Relaxed surfaces of GeRhPt (F-43m)

Miller indices refer to the conventional cell with roughly a = 5.8 Å. A slab's termination, or an adsorbate's site, needn't be the most stable one. Unless it was free, the lattice is the bulk crystal's, which may come from another functional.

A (111) slab (3 Ge, 3 Pt and 3 Rh atoms), relaxed in r2SCAN with the first 5 atoms held:
9
Lattice="4.0677 0 0 -2.0339 3.5228 0 0 0 22.6433" pbc="T T F"
Rh 2.034 1.174 6.054
Ge 0 0 6.706
Pt 0 2.349 7.614
Rh 0 0 9.241
Ge 0 2.349 10.072
Pt 2.034 1.174 10.902
Rh 0 2.349 12.533
Ge 2.034 1.174 13.426
Pt 0 0 14.036

A (111) slab with H2O added as an adsorbate (9 Ge, 2 H, 1 O, 9 Pt and 9 Rh atoms), relaxed in r2SCAN with the first 15 atoms held:
30
Lattice="0 7.0455 0 -6.1016 3.5228 0 0 0 22.6433" pbc="T T F"
Pt 0 0 6.107
Pt -2.034 3.523 6.107
Pt -4.068 7.046 6.107
Ge -2.034 1.174 6.717
Ge -4.068 4.697 6.717
Ge 0 4.697 6.717
Rh -4.068 2.349 7.61
Rh 0 2.349 7.61
Rh -2.034 5.871 7.61
Pt -2.034 1.174 9.241
Pt -4.068 4.697 9.241
Pt 0 4.697 9.241
Ge -4.068 2.349 10.072
Ge 0 2.349 10.072
Ge -2.034 5.871 10.072
Rh -2.032 3.516 10.891
Rh -4.068 7.05 10.894
Rh -0.002 7.039 10.891
Pt -4.067 2.349 12.527
Pt -6.081 5.863 12.524
Pt -2.055 5.862 12.523
Ge -6.093 3.525 13.419
Ge -2.041 3.525 13.422
Ge -4.068 7.037 13.447
Rh -2.026 1.173 14.052
Rh -0.008 4.697 14.054
Rh -4.066 4.705 14.176
H -3.399 2.817 16.077
H -4.904 3.011 16.218
O -4.068 3.497 16.244

A (111) slab with H2O added as an adsorbate (9 Ge, 2 H, 1 O, 9 Pt and 9 Rh atoms), relaxed in r2SCAN with the first 15 atoms held:
30
Lattice="0 7.0455 0 -6.1016 3.5228 0 0 0 22.6433" pbc="T T F"
Rh -2.034 1.174 6.054
Rh -4.068 4.697 6.054
Rh 0 4.697 6.054
Ge 0 0 6.706
Ge -2.034 3.523 6.706
Ge -4.068 7.046 6.706
Pt -4.068 2.349 7.614
Pt 0 2.349 7.614
Pt -2.034 5.871 7.614
Rh 0 0 9.241
Rh -2.034 3.523 9.241
Rh -4.068 7.046 9.241
Ge -4.068 2.349 10.072
Ge 0 2.349 10.072
Ge -2.034 5.871 10.072
Pt -2.029 1.174 10.899
Pt -4.068 4.693 10.892
Pt -0.005 4.697 10.899
Rh -6.097 5.887 12.54
Rh -2.038 5.887 12.54
Rh -4.068 9.36 12.529
Ge -4.068 4.728 13.379
Ge -6.098 8.215 13.43
Ge -2.037 8.215 13.43
Pt -6.081 3.532 14.016
Pt -2.054 3.532 14.016
Pt -4.068 7.086 14.159
H -4.828 5.421 16.359
H -3.307 5.421 16.359
O -4.068 6.008 16.463

A (111) slab with H2O added as an adsorbate (9 Ge, 2 H, 1 O, 9 Pt and 9 Rh atoms), relaxed in r2SCAN with the first 15 atoms held:
30
Lattice="0 7.0455 0 -6.1016 3.5228 0 0 0 22.6433" pbc="T T F"
Rh -2.034 1.174 6.054
Rh -4.068 4.697 6.054
Rh 0 4.697 6.054
Ge 0 0 6.706
Ge -2.034 3.523 6.706
Ge -4.068 7.046 6.706
Pt -4.068 2.349 7.614
Pt 0 2.349 7.614
Pt -2.034 5.871 7.614
Rh 0 0 9.241
Rh -2.034 3.523 9.241
Rh -4.068 7.046 9.241
Ge -4.068 2.349 10.072
Ge 0 2.349 10.072
Ge -2.034 5.871 10.072
Pt -2.038 1.178 10.897
Pt -4.064 4.701 10.897
Pt 0 4.694 10.898
Rh -6.101 5.861 12.534
Rh -2.011 5.878 12.537
Rh -4.093 9.402 12.537
Ge -4.082 4.685 13.406
Ge 0 4.712 13.431
Ge -2.019 8.205 13.404
Pt -2.034 3.512 14.011
Pt -4.065 7.038 14.015
Pt -6.098 10.546 14.18
H -0.696 1.975 16.031
O -0.052 1.302 16.301
H -5.31 5.295 16.269

A (111) slab with NH3 added as an adsorbate (9 Ge, 3 H, 1 N, 9 Pt and 9 Rh atoms), relaxed in r2SCAN with the first 15 atoms held:
31
Lattice="0 7.0455 0 -6.1016 3.5228 0 0 0 22.6433" pbc="T T F"
Pt 0 0 6.107
Pt -2.034 3.523 6.107
Pt -4.068 7.046 6.107
Ge -2.034 1.174 6.717
Ge -4.068 4.697 6.717
Ge 0 4.697 6.717
Rh -4.068 2.349 7.61
Rh 0 2.349 7.61
Rh -2.034 5.871 7.61
Pt -2.034 1.174 9.241
Pt -4.068 4.697 9.241
Pt 0 4.697 9.241
Ge -4.068 2.349 10.072
Ge 0 2.349 10.072
Ge -2.034 5.871 10.072
Rh -2.04 3.528 10.895
Rh -4.063 7.043 10.897
Rh -0.008 7.049 10.895
Pt -6.099 5.901 12.523
Pt -2.035 5.872 12.534
Pt -4.092 9.377 12.523
Ge -2.032 3.533 13.425
Ge -0.008 7.039 13.425
Ge -4.067 7.045 13.453
Rh -2.035 1.195 14.049
Rh -4.086 4.688 14.049
Rh -6.091 8.213 14.182
H -1.755 5.71 15.964
N -0.89 5.211 16.157
H -1.117 4.39 16.705
H -0.292 5.818 16.705

A (111) slab with NH3 added as an adsorbate (9 Ge, 3 H, 1 N, 9 Pt and 9 Rh atoms), relaxed in r2SCAN with the first 15 atoms held:
31
Lattice="0 7.0455 0 -6.1016 3.5228 0 0 0 22.6433" pbc="T T F"
Rh -2.034 1.174 6.054
Rh -4.068 4.697 6.054
Rh 0 4.697 6.054
Ge 0 0 6.706
Ge -2.034 3.523 6.706
Ge -4.068 7.046 6.706
Pt -4.068 2.349 7.614
Pt 0 2.349 7.614
Pt -2.034 5.871 7.614
Rh 0 0 9.241
Rh -2.034 3.523 9.241
Rh -4.068 7.046 9.241
Ge -4.068 2.349 10.072
Ge 0 2.349 10.072
Ge -2.034 5.871 10.072
Pt -4.075 4.698 10.9
Pt -6.098 8.222 10.893
Pt -2.037 8.213 10.9
Rh -4.057 2.356 12.537
Rh -0.029 2.377 12.535
Rh -2.023 5.833 12.536
Ge -2.032 1.209 13.409
Ge -4.038 4.682 13.409
Ge -0.009 4.693 13.434
Pt -0.002 0.014 13.999
Pt -4.058 7.039 13.996
Pt -1.994 3.548 14.254
H -3.827 2.441 15.919
N -2.995 2.958 16.194
H -3.278 3.757 16.748
H -2.413 2.349 16.757
